Relaxed crystal structures

Li7Fe2N3 (P6/mmm), relaxed in r2SCAN:
{"group": "P6/mmm", "cell": {"a": 6.42, "c": 3.666}, "sites": [["N", "1a", 0, 0, 0], ["N", "2c", "1/3", "2/3", 0], ["Li", "6j", 0.3272, 0, 0], ["Li", "1b", 0, 0, 0.5], ["Fe", "2d", "1/3", "2/3", 0.5]]}

LiFe3N (Pm-3m), relaxed in r2SCAN:
{"group": "Pm-3m", "cell": {"a": 3.826}, "sites": [["Li", "1a", 0, 0, 0], ["N", "1b", 0.5, 0.5, 0.5], ["Fe", "3c", 0, 0.5, 0.5]]}

LiFe6PdN2 (P4/mmm), relaxed in r2SCAN:
{"group": "P4/mmm", "cell": {"a": 3.769, "c": 7.813}, "sites": [["Pd", "1a", 0, 0, 0], ["Li", "1c", 0.5, 0.5, 0], ["Fe", "4i", 0, 0.5, 0.2591], ["N", "2h", 0.5, 0.5, 0.2518], ["Fe", "1b", 0, 0, 0.5], ["Fe", "1d", 0.5, 0.5, 0.5]]}

LiFe6PdN2 (Immm), relaxed in r2SCAN:
{"group": "Immm", "cell": {"a": 5.359, "b": 5.393, "c": 7.696}, "sites": [["Pd", "2a", 0, 0, 0], ["Fe", "2c", 0.5, 0.5, 0], ["Li", "2b", 0.5, 0, 0], ["Fe", "2d", 0, 0.5, 0], ["N", "4j", 0.5, 0, 0.2539], ["Fe", "8k", 0.25, 0.25, 0.25]]}

LiFe6PtN2 (Immm), relaxed in r2SCAN:
{"group": "Immm", "cell": {"a": 5.382, "b": 5.376, "c": 7.688}, "sites": [["Pt", "2a", 0, 0, 0], ["Fe", "2c", 0.5, 0.5, 0], ["Li", "2b", 0.5, 0, 0], ["Fe", "2d", 0, 0.5, 0], ["N", "4j", 0.5, 0, 0.2541], ["Fe", "8k", 0.25, 0.25, 0.25]]}

LiFe7N2 (I4/mmm), relaxed in r2SCAN:
{"group": "I4/mmm", "cell": {"a": 5.393, "c": 7.418}, "sites": [["Li", "2a", 0, 0, 0], ["Fe", "2b", 0, 0, 0.5], ["Fe", "4c", 0, 0.5, 0], ["Fe", "8f", 0.25, 0.25, 0.25], ["N", "4e", 0, 0, 0.2499]]}

LiFe5Pd2N2 (I4/mmm), relaxed in r2SCAN:
{"group": "I4/mmm", "cell": {"a": 5.432, "c": 7.707}, "sites": [["Li", "2a", 0, 0, 0], ["Fe", "2b", 0, 0, 0.5], ["Pd", "4c", 0, 0.5, 0], ["Fe", "8f", 0.25, 0.25, 0.25], ["N", "4e", 0, 0, 0.2533]]}

LiFe6PdN2 (P4/mmm), relaxed in r2SCAN:
{"group": "P4/mmm", "cell": {"a": 5.373, "c": 7.662}, "sites": [["Li", "1a", 0, 0, 0], ["Fe", "1c", 0.5, 0.5, 0], ["Pd", "2f", 0, 0.5, 0], ["Fe", "1b", 0, 0, 0.5], ["Li", "1d", 0.5, 0.5, 0.5], ["Fe", "2e", 0, 0.5, 0.5], ["Fe", "8r", 0.2499, 0.2499, 0.2622], ["N", "2g", 0, 0, 0.2514], ["N", "2h", 0.5, 0.5, 0.2449]]}

LiFe6PdN2 (Cmme), relaxed in r2SCAN:
{"group": "Cmme", "cell": {"a": 7.671, "b": 7.658, "c": 7.57}, "sites": [["Li", "4g", 0, 0.25, 0.2458], ["Fe", "4g", 0, 0.25, 0.7406], ["Pd", "4e", 0.25, 0.25, 0], ["Fe", "4f", 0.25, 0.25, 0.5], ["Fe", "4c", 0, 0, 0], ["Fe", "4d", 0, 0, 0.5], ["Fe", "8l", 0.25, 0, 0.2674], ["N", "8m", 0, 0.9969, 0.2488]]}

LiFe6PdN2 (P42/mmc), relaxed in r2SCAN:
{"group": "P4_2/mmc", "cell": {"a": 5.411, "c": 7.567}, "sites": [["Pd", "2a", 0, 0, 0], ["Fe", "2b", 0.5, 0.5, 0], ["Li", "2c", 0, 0.5, 0], ["Fe", "2d", 0, 0.5, 0.5], ["N", "4i", 0, 0.5, 0.2511], ["Fe", "8n", 0.256, 0.256, 0.25]]}

LiFe6PdN2 (Cm), relaxed in r2SCAN:
{"group": "Cm", "cell": {"a": 9.414, "b": 5.429, "c": 9.227, "beta": 109.69}, "sites": [["Pd", "2a", 0, 0, 0], ["Pd", "2a", 0.7466, 0, 0.2494], ["Fe", "2a", 0.504, 0, 0.5049], ["Fe", "2a", 0.2516, 0, 0.7458], ["Li", "2a", 0.2436, 0, 0.2462], ["Fe", "2a", -0.0019, 0, 0.4991], ["Li", "2a", 0.7584, 0, 0.7562], ["Fe", "2a", 0.4932, 0, 0.9922], ["N", "2a", 0.1227, 0, 0.3756], ["N", "2a", 0.8764, 0, 0.6237], ["N", "2a", 0.6237, 0, 0.8757], ["N", "2a", 0.375, 0, 0.1231], ["Fe", "4b", -0.0028, 0.2559, 0.2585], ["Fe", "4b", 0.7479, 0.253, 0.5049], ["Fe", "4b", 0.504, 0.2482, 0.7431], ["Fe", "4b", 0.2495, 0.2465, 0.9956]]}

Li2Fe11Pd3N4 (Pmmm), relaxed in r2SCAN:
{"group": "Pmmm", "cell": {"a": 5.38, "b": 5.425, "c": 7.711}, "sites": [["Li", "1a", 0, 0, 0], ["Fe", "1f", 0.5, 0.5, 0], ["Pd", "1b", 0.5, 0, 0], ["Pd", "1e", 0, 0.5, 0], ["Fe", "1c", 0, 0, 0.5], ["Li", "1h", 0.5, 0.5, 0.5], ["Pd", "1d", 0.5, 0, 0.5], ["Fe", "1g", 0, 0.5, 0.5], ["Fe", "8A", 0.2458, 0.2539, 0.2568], ["N", "2q", 0, 0, 0.2527], ["N", "2t", 0.5, 0.5, 0.2453]]}

Li2Fe11Pd3N4 (Pmmm), relaxed in r2SCAN:
{"group": "Pmmm", "cell": {"a": 5.244, "b": 5.576, "c": 7.68}, "sites": [["Li", "1a", 0, 0, 0], ["Fe", "1f", 0.5, 0.5, 0], ["Pd", "1b", 0.5, 0, 0], ["Pd", "1e", 0, 0.5, 0], ["Li", "1c", 0, 0, 0.5], ["Fe", "1h", 0.5, 0.5, 0.5], ["Pd", "1d", 0.5, 0, 0.5], ["Fe", "1g", 0, 0.5, 0.5], ["Fe", "8A", 0.243, 0.2508, 0.2561], ["N", "2q", 0, 0, 0.2497], ["N", "2t", 0.5, 0.5, 0.2486]]}

Li2Fe11Pd3N4 (C2/m), relaxed in r2SCAN:
{"group": "C2/m", "cell": {"a": 7.639, "b": 7.71, "c": 7.637, "beta": 89.87}, "sites": [["Pd", "2a", 0, 0, 0], ["Pd", "2b", 0, 0.5, 0], ["Fe", "2c", 0, 0, 0.5], ["Pd", "2d", 0, 0.5, 0.5], ["Li", "4i", 0.7423, 0, 0.2489], ["Fe", "4i", 0.7533, 0, 0.743], ["Fe", "4e", 0.25, 0.25, 0], ["Fe", "4f", 0.25, 0.25, 0.5], ["Fe", "8j", -0.0014, 0.2429, 0.2579], ["N", "8j", 0.7483, 0.2536, 0.2499]]}
